Relaxed structures: P63/mcm Sc5Ge3(0001) on R-3m Bi2Te3(0001)

1 cell of Sc5Ge3(0001) on 3 of Bi2Te3(0001), with [2-1-10] along [10-10]; the film is strained by −4.0% and −4.0% in the plane and +2.4% along its normal. The learned potential PET-MAD placed the film on the substrate, for up to three pairs of terminations. DFT then relaxed up to 6 Å on each side of the interface, with the rest of the substrate held and the rest of the film rigid, and the same atoms of each slab alone.

The interface (18 Bi, 12 Ge, 20 Sc and 27 Te atoms), relaxed in r2SCAN+rVV10:
77
Lattice="0 7.6092 0 -6.5898 -3.8046 0 0 0 53.76" pbc="T T F"
Te -6.583 -3.8 6.597
Te -4.386 0.005 6.597
Te -2.189 3.81 6.597
Bi -4.386 -2.531 8.304
Bi -6.583 1.273 8.304
Bi -2.19 1.273 8.304
Te -6.586 -1.264 10.368
Te -2.193 -1.264 10.368
Te -4.39 2.54 10.368
Bi -4.393 0 12.405
Bi 0 0 12.405
Bi -2.197 3.805 12.405
Te -4.393 -2.536 14.124
Te -2.197 1.268 14.124
Te 0 5.073 14.124
Te -2.197 -1.268 17.136
Te -4.393 2.536 17.136
Te 0 2.536 17.136
Bi -4.393 0 18.855
Bi 0 0 18.855
Bi -2.197 3.805 18.855
Te -4.393 -2.536 20.894
Te -2.197 1.268 20.894
Te 0 5.073 20.894
Bi -2.197 -1.268 22.932
Bi -4.393 2.536 22.932
Bi 0 2.536 22.932
Te -4.393 0 24.651
Te 0 0 24.651
Te -2.197 3.805 24.651
Te -4.393 -2.536 27.663
Te -2.197 1.268 27.663
Te 0 5.073 27.663
Bi -2.197 -1.268 29.382
Bi -4.393 2.536 29.382
Bi 0 2.536 29.382
Te -4.336 -0.198 31.347
Te -1.995 3.857 31.347
Te -0.228 0.135 31.888
Bi -2.632 1.522 33.222
Bi -4.525 -2.555 33.638
Bi -0.045 5.201 33.638
Te -2.916 -0.637 35.543
Te -0.904 2.851 35.543
Te -4.696 2.717 35.684
Sc -5.162 -2.12 36.678
Sc -0.74 5.539 36.679
Ge -5.61 0.214 38.449
Ge -2.985 4.76 38.45
Sc -2.983 -0.135 38.515
Ge -0.356 0.212 38.462
Sc -1.369 2.66 38.515
Sc -4.598 2.66 38.627
Sc -5.174 -2.065 39.907
Sc -0.793 5.522 39.907
Ge -2.975 -1.305 41.435
Sc -1.396 0.812 41.449
Ge -5.598 3.238 41.428
Ge -0.352 3.238 41.436
Sc -4.555 0.81 41.474
Sc -2.973 3.549 41.473
Sc -5.171 -2.081 42.96
Sc -0.779 5.529 42.96
Sc -2.976 -0.093 44.421
Ge -5.584 0.218 44.426
Ge -0.367 0.219 44.428
Sc -4.55 2.633 44.419
Sc -1.4 2.636 44.42
Ge -2.976 4.738 44.429
Sc -5.176 -2.079 46.017
Sc -0.778 5.528 46.017
Ge -2.976 -1.205 47.289
Sc -4.674 0.743 47.301
Sc -1.277 0.743 47.301
Ge -5.512 3.188 47.295
Ge -0.44 3.188 47.3
Sc -2.976 3.686 47.299

The strained slab of P63/mcm Sc5Ge3(0001) alone (12 Ge and 20 Sc atoms), relaxed in r2SCAN+rVV10:
32
Lattice="0 7.6092 0 -6.5898 -3.8046 0 0 0 24" pbc="T T F"
Sc -4.461 -2.472 6.756
Sc -0.062 5.143 6.755
Ge -4.911 -0.193 8.106
Ge -6.203 3.611 8.112
Ge -2.262 4.395 8.105
Sc -2.262 -0.506 8.556
Sc -3.857 2.257 8.552
Sc -0.666 2.258 8.554
Sc -4.459 -2.468 9.791
Sc -0.066 5.141 9.791
Ge -6.229 -0.954 11.309
Ge -4.886 2.85 11.308
Ge -2.263 5.916 11.309
Sc -3.838 0.426 11.424
Sc -0.686 0.426 11.423
Sc -2.262 3.156 11.423
Sc -4.458 -2.47 12.863
Sc -0.066 5.14 12.863
Sc -2.263 -0.482 14.324
Ge -4.871 -0.17 14.329
Sc -3.837 2.245 14.322
Sc -0.686 2.248 14.323
Ge -6.243 3.635 14.331
Ge -2.263 4.349 14.332
Sc -4.463 -2.468 15.921
Sc -0.065 5.139 15.92
Ge -6.317 -1.005 17.204
Sc -3.961 0.354 17.204
Sc -0.564 0.355 17.204
Ge -4.798 2.8 17.198
Sc -2.263 3.297 17.202
Ge -2.263 6.016 17.192

The interface (18 Bi, 12 Ge, 20 Sc and 27 Te atoms), relaxed in r2SCAN+rVV10:
77
Lattice="0 7.6092 0 -6.5898 -3.8046 0 0 0 56" pbc="T T F"
Te -6.583 -3.8 7.029
Te -4.386 0.005 7.029
Te -2.189 3.81 7.029
Bi -4.386 -2.531 8.736
Bi -6.583 1.273 8.736
Bi -2.19 1.273 8.736
Te -6.586 -1.264 10.8
Te -2.193 -1.264 10.8
Te -4.39 2.54 10.8
Bi -4.393 0 12.837
Bi 0 0 12.837
Bi -2.197 3.805 12.837
Te -4.393 -2.536 14.556
Te -2.197 1.268 14.556
Te 0 5.073 14.556
Te -2.197 -1.268 17.568
Te -4.393 2.536 17.568
Te 0 2.536 17.568
Bi -4.393 0 19.287
Bi 0 0 19.287
Bi -2.197 3.805 19.287
Te -4.393 -2.536 21.325
Te -2.197 1.268 21.325
Te 0 5.073 21.325
Bi -2.197 -1.268 23.364
Bi -4.393 2.536 23.364
Bi 0 2.536 23.364
Te -4.393 0 25.083
Te 0 0 25.083
Te -2.197 3.805 25.083
Te -4.393 -2.536 28.095
Te -2.197 1.268 28.095
Te 0 5.073 28.095
Bi -2.197 -1.268 29.814
Bi -4.393 2.536 29.814
Bi 0 2.536 29.814
Te -6.56 -3.777 31.918
Te -4.39 -0.032 31.919
Te -2.235 3.814 31.922
Bi -2.197 1.264 33.801
Bi -0.006 5.074 33.798
Bi -4.394 -2.531 33.948
Te -6.487 -1.119 35.7
Te -4.579 2.563 35.696
Te -2.131 6.187 35.702
Sc -2.207 1.282 36.937
Ge -3.974 -0.182 38.602
Ge -0.051 0.494 38.6
Ge -2.599 3.556 38.592
Sc -6.573 -0.607 38.654
Sc -4.973 2.26 38.656
Sc -1.668 6.017 38.664
Sc -4.405 -2.518 39.968
Sc -2.209 1.293 40.072
Ge -6.589 -1.738 41.555
Ge -2.641 -1.011 41.554
Sc -5.018 0.384 41.575
Ge -3.985 2.814 41.557
Sc -1.588 4.176 41.579
Sc -0.019 6.919 41.579
Sc -4.405 -2.515 43.079
Sc -2.207 1.289 43.078
Sc -5.028 2.201 44.515
Sc -0.008 3.278 44.514
Sc -1.585 6.002 44.514
Ge -3.984 -0.196 44.554
Ge -0.032 0.5 44.554
Ge -2.613 3.568 44.553
Sc -4.407 -2.514 45.987
Sc -2.213 1.29 46.182
Sc -4.967 0.402 47.346
Sc -1.597 4.115 47.342
Sc -0.068 6.954 47.337
Ge -6.511 -1.737 47.593
Ge -2.675 -1.08 47.597
Ge -4.025 2.874 47.593
Sc -4.409 -2.514 48.95

The strained slab of P63/mcm Sc5Ge3(0001) alone (12 Ge and 20 Sc atoms), relaxed in r2SCAN+rVV10:
32
Lattice="0 7.6092 0 -6.5898 -3.8046 0 0 0 25.6" pbc="T T F"
Sc -2.216 1.296 6.865
Ge -3.97 -0.188 8.188
Ge -0.05 0.516 8.181
Ge -2.62 3.559 8.186
Sc -6.581 -0.569 8.526
Sc -5.003 2.251 8.527
Sc -1.645 6.011 8.525
Sc -4.413 -2.508 9.695
Sc -2.21 1.296 9.842
Ge -2.644 -1.011 11.293
Ge 0 2.077 11.296
Ge -3.996 2.821 11.294
Sc -5.018 0.386 11.36
Sc -1.599 4.182 11.36
Sc -0.021 6.93 11.362
Sc -4.41 -2.509 12.826
Sc -2.212 1.295 12.825
Ge -3.988 -0.19 14.301
Ge -0.037 0.506 14.301
Sc -5.033 2.207 14.262
Sc -0.012 3.284 14.261
Ge -2.617 3.574 14.3
Sc -1.589 6.008 14.261
Sc -4.412 -2.508 15.734
Sc -2.217 1.296 15.929
Sc -4.971 0.408 17.093
Sc -1.601 4.121 17.089
Sc -0.073 6.96 17.084
Ge -6.516 -1.731 17.34
Ge -2.679 -1.074 17.344
Ge -4.03 2.88 17.34
Sc -4.414 -2.507 18.697

The interface (18 Bi, 12 Ge, 20 Sc and 27 Te atoms), relaxed in r2SCAN+rVV10:
77
Lattice="0 7.6092 0 -6.5898 -3.8046 0 0 0 56" pbc="T T F"
Te -6.583 -3.8 6.905
Te -4.386 0.005 6.905
Te -2.189 3.81 6.905
Bi -4.386 -2.531 8.612
Bi -6.583 1.273 8.612
Bi -2.19 1.273 8.612
Te -6.586 -1.264 10.676
Te -2.193 -1.264 10.676
Te -4.39 2.54 10.676
Bi -4.393 0 12.713
Bi 0 0 12.713
Bi -2.197 3.805 12.713
Te -4.393 -2.536 14.432
Te -2.197 1.268 14.432
Te 0 5.073 14.432
Te -2.197 -1.268 17.444
Te -4.393 2.536 17.444
Te 0 2.536 17.444
Bi -4.393 0 19.163
Bi 0 0 19.163
Bi -2.197 3.805 19.163
Te -4.393 -2.536 21.201
Te -2.197 1.268 21.201
Te 0 5.073 21.201
Bi -2.197 -1.268 23.24
Bi -4.393 2.536 23.24
Bi 0 2.536 23.24
Te -4.393 0 24.959
Te 0 0 24.959
Te -2.197 3.805 24.959
Te -4.393 -2.536 27.971
Te -2.197 1.268 27.971
Te 0 5.073 27.971
Bi -2.197 -1.268 29.69
Bi -4.393 2.536 29.69
Bi 0 2.536 29.69
Te -4.379 -0.011 31.84
Te -2.195 3.815 31.838
Te -0.01 7.599 31.838
Bi -6.545 1.239 33.735
Bi -2.191 1.317 33.736
Bi -4.435 5.039 33.734
Te -2.207 -1.272 35.693
Te -4.403 2.537 35.676
Te -0.012 2.535 35.676
Sc -4.232 -2.444 37.56
Sc -2.205 1.066 37.561
Sc -0.185 5.169 37.563
Ge -6.503 -3.752 38.61
Ge -4.502 0.052 38.606
Ge -2.208 3.687 38.611
Sc -4.403 2.53 39.806
Sc -0.008 2.53 39.806
Sc -3.838 -0.332 41.423
Sc -2.205 4.446 41.429
Sc -0.569 7.278 41.43
Ge -6.179 1.02 41.502
Ge -2.204 1.744 41.502
Ge -4.819 4.825 41.503
Sc -4.401 2.528 42.964
Sc -0.008 2.531 42.964
Sc -3.773 -2.179 44.371
Sc -2.205 0.533 44.373
Sc -0.638 5.43 44.374
Ge -4.828 0.24 44.506
Ge -2.205 3.307 44.502
Ge -6.173 4.044 44.502
Sc -4.4 2.535 46.02
Sc -0.006 2.528 46.02
Sc -3.78 -0.363 47.266
Sc -0.628 -0.363 47.269
Sc -2.206 4.519 47.264
Ge -6.126 0.991 47.679
Ge -2.203 1.807 47.68
Ge -4.873 4.793 47.689
Sc -4.397 2.528 49.038
Sc -0.011 2.536 49.037

The strained slab of P63/mcm Sc5Ge3(0001) alone (12 Ge and 20 Sc atoms), relaxed in r2SCAN+rVV10:
32
Lattice="0 7.6092 0 -6.5898 -3.8046 0 0 0 24" pbc="T T F"
Ge -4.747 0.194 6.706
Ge -2.193 3.38 6.706
Ge -6.229 3.998 6.704
Sc -2.193 0.67 6.755
Sc -3.882 5.353 6.757
Sc -0.504 5.353 6.757
Sc -6.586 -1.282 8.027
Sc -4.39 2.525 8.027
Sc -3.775 -0.367 9.595
Ge -6.158 1.009 9.645
Ge -2.193 1.75 9.645
Sc -2.193 4.501 9.598
Ge -4.818 4.813 9.646
Sc -0.611 7.242 9.597
Sc -6.586 -1.28 11.145
Sc -4.39 2.522 11.145
Sc -2.193 0.527 12.55
Sc -3.762 5.424 12.548
Sc -0.626 5.424 12.55
Ge -4.817 0.235 12.682
Ge -2.194 3.301 12.678
Ge -6.161 4.038 12.678
Sc -6.584 -1.282 14.196
Sc -4.389 2.529 14.196
Sc -3.769 -0.369 15.442
Sc -2.195 4.513 15.44
Sc -0.616 7.241 15.445
Ge -6.114 0.985 15.855
Ge -2.192 1.801 15.856
Ge -4.862 4.787 15.865
Sc -4.386 2.522 17.214
Sc 0 2.531 17.213
